Relaxed surfaces of Sr4Ag2O5 (C2/m)

Miller indices refer to the conventional cell with roughly a = 11.9 Å, b = 3.6 Å, c = 9.1 Å, beta = 112.4°. A slab's termination, or an adsorbate's site, needn't be the most stable one. Unless it was free, the lattice is the bulk crystal's, which may come from another functional.

A (310) slab (8 Ag, 20 O and 16 Sr atoms), relaxed in r2SCAN:
44
Lattice="8.2681 0 0 2.517 8.7078 0 0 0 23.9809" pbc="T T F"
O 7.253 7.095 7.799
Sr 5.006 7.864 7.936
Sr 5.786 0.481 8.019
Ag 7.006 5.07 7.992
Ag 1.99 6.505 8.031
O 10.74 8.566 8.032
Sr 0.747 2.312 8.079
O 3.276 1.437 8.155
O 6.572 2.977 8.19
Sr 4.116 3.664 8.155
O 1.85 4.463 8.258
O 4.854 7.81 10.308
O 5.759 0.559 10.558
O 0.817 2.172 10.609
Ag 4.686 5.784 10.641
Ag 7.731 7.186 10.58
Sr 2.538 8.484 10.594
Sr 3.301 1.254 10.681
Sr 6.606 3.006 10.69
O 4.133 3.715 10.694
Sr 1.61 4.533 10.724
O 7.577 5.163 10.998
O 10.635 8.568 12.983
Sr 5.818 0.49 13.257
O 3.295 1.308 13.287
Sr 0.822 2.016 13.291
Sr 4.127 3.769 13.3
Ag 5.258 7.946 13.34
O 6.611 2.851 13.371
O 1.669 4.464 13.423
Sr 7.407 5.246 13.387
Ag 2.214 6.545 13.401
O 5.091 5.921 13.673
O 5.578 0.559 15.723
Sr 3.311 1.359 15.826
O 0.856 2.046 15.791
O 4.152 3.586 15.826
Sr 6.681 2.711 15.902
O 7.473 5.164 15.949
Sr 1.642 4.542 15.962
Sr 4.939 5.867 16.045
Ag 7.954 7.226 15.95
Ag 2.939 8.66 15.989
O 2.691 6.636 16.182

A (20-3) slab (8 Ag, 20 O and 16 Sr atoms), relaxed in r2SCAN:
44
Lattice="3.6991 0 0 -1.8495 17.1892 0 0 0 26.8217" pbc="T T F"
O 1.85 10.291 8.26
Sr 0 11.873 8.308
Ag 0 8.612 8.438
O 1.85 13.593 8.6
Sr 0 15.4 8.861
O 1.85 17.148 9.033
Sr 1.85 1.779 9.061
O 0 3.459 9.253
Sr 1.85 5.328 9.269
O 0 6.806 9.483
Ag 1.85 9.633 10.249
Ag 1.85 13.201 10.708
O 0 15.406 11.201
Sr 1.85 16.974 11.465
O 1.85 1.665 11.567
Sr 0 3.451 11.736
O 1.85 5.336 11.845
Sr 0 7.196 11.874
O 1.85 9.041 12.258
Sr 0 10.922 12.548
O 1.85 12.489 12.652
Ag 0 14.634 13.128
Ag 1.85 1.407 13.693
O 0 3.552 14.17
Sr 1.85 5.119 14.274
O 0 7 14.564
Sr 1.85 8.845 14.948
O 0 10.706 14.977
Sr 1.85 12.59 15.086
O 0 14.376 15.255
Sr 1.85 16.256 15.357
O 1.85 0.636 15.62
Ag 0 2.841 16.113
Ag 0 6.408 16.573
O 1.85 9.235 17.339
Sr 0 10.714 17.552
O 1.85 12.583 17.568
Sr 0 14.263 17.761
O 1.85 16.082 17.789
Sr 1.85 0.641 17.96
O 0 2.448 18.222
Ag 1.85 7.429 18.384
Sr 1.85 4.168 18.514
O 0 5.751 18.561

A (10-2) slab (10 Ag, 25 O and 20 Sr atoms), relaxed in r2SCAN:
55
Lattice="3.6991 0 0 0 22.7348 0 0 0 24.9419" pbc="T T F"
Sr 1.85 5.438 7.735
O 0 7.102 7.772
Sr 1.85 1.872 7.881
O 0 3.613 7.88
Sr 1.85 17.42 7.915
O 0 0.07 8.035
Ag 1.85 8.51 7.978
O 0 19.197 7.988
Sr 1.85 21.021 8.049
O 0 15.849 8.07
Ag 1.85 14.154 8.516
O 1.85 12.538 9.841
Sr 0 11.041 9.919
Ag 0 15.459 10.117
Ag 0 19.085 10.125
Sr 0 7.452 10.228
O 1.85 9.22 10.196
O 1.85 5.595 10.283
O 1.85 1.983 10.382
Sr 0 3.778 10.377
O 1.85 21.271 10.381
Sr 0 0.123 10.48
Sr 1.85 13.237 12.172
O 0 15.178 12.177
Sr 1.85 17.085 12.192
O 0 18.652 12.155
Ag 1.85 20.779 12.408
Ag 1.85 2.003 12.534
O 0 11.391 12.471
O 0 4.131 12.787
Sr 1.85 5.697 12.75
O 0 7.605 12.765
Sr 1.85 9.545 12.77
Sr 0 22.659 14.461
O 1.85 1.512 14.56
Sr 0 19.005 14.565
O 1.85 20.799 14.56
O 1.85 13.562 14.746
Sr 0 15.331 14.714
O 1.85 17.187 14.659
Ag 0 3.697 14.816
Ag 0 7.323 14.825
Sr 0 11.741 15.023
O 1.85 10.244 15.101
Ag 1.85 8.628 16.425
Sr 1.85 1.761 16.893
O 0 6.933 16.872
O 0 22.712 16.907
O 0 3.586 16.953
Sr 1.85 5.363 17.027
Ag 1.85 14.273 16.964
O 0 19.169 17.061
Sr 1.85 20.91 17.061
O 0 15.68 17.17
Sr 1.85 17.344 17.206

A (10-1) slab (6 Ag, 15 O and 12 Sr atoms), relaxed in r2SCAN:
33
Lattice="3.6991 0 0 0 12.2155 0 0 0 28.6735" pbc="T T F"
O 0 5.75 7.993
Sr 1.85 7.157 8.152
O 0 8.879 8.982
Ag 0 4.474 9.502
Sr 1.85 10.474 9.648
O 0 0.024 10.28
Sr 1.85 1.695 10.669
Ag 0 7.917 10.875
O 0 3.401 11.297
Sr 1.85 5.26 11.991
O 1.85 9.984 11.955
O 0 6.698 12.564
Sr 0 11.422 12.562
O 1.85 1.04 13.106
Ag 1.85 8.685 13.569
Sr 0 2.672 13.757
O 1.85 4.448 14.337
Sr 0 6.225 14.917
Ag 1.85 0.211 15.105
O 1.85 7.857 15.568
O 0 2.198 16.11
Sr 0 9.69 16.111
Sr 1.85 3.637 16.683
O 1.85 11.128 16.719
O 0 5.495 17.377
Ag 0 0.98 17.799
Sr 1.85 7.201 18.005
O 0 8.873 18.394
Sr 1.85 10.638 19.026
Ag 0 4.423 19.172
O 0 0.018 19.691
Sr 1.85 1.739 20.522
O 0 3.147 20.681
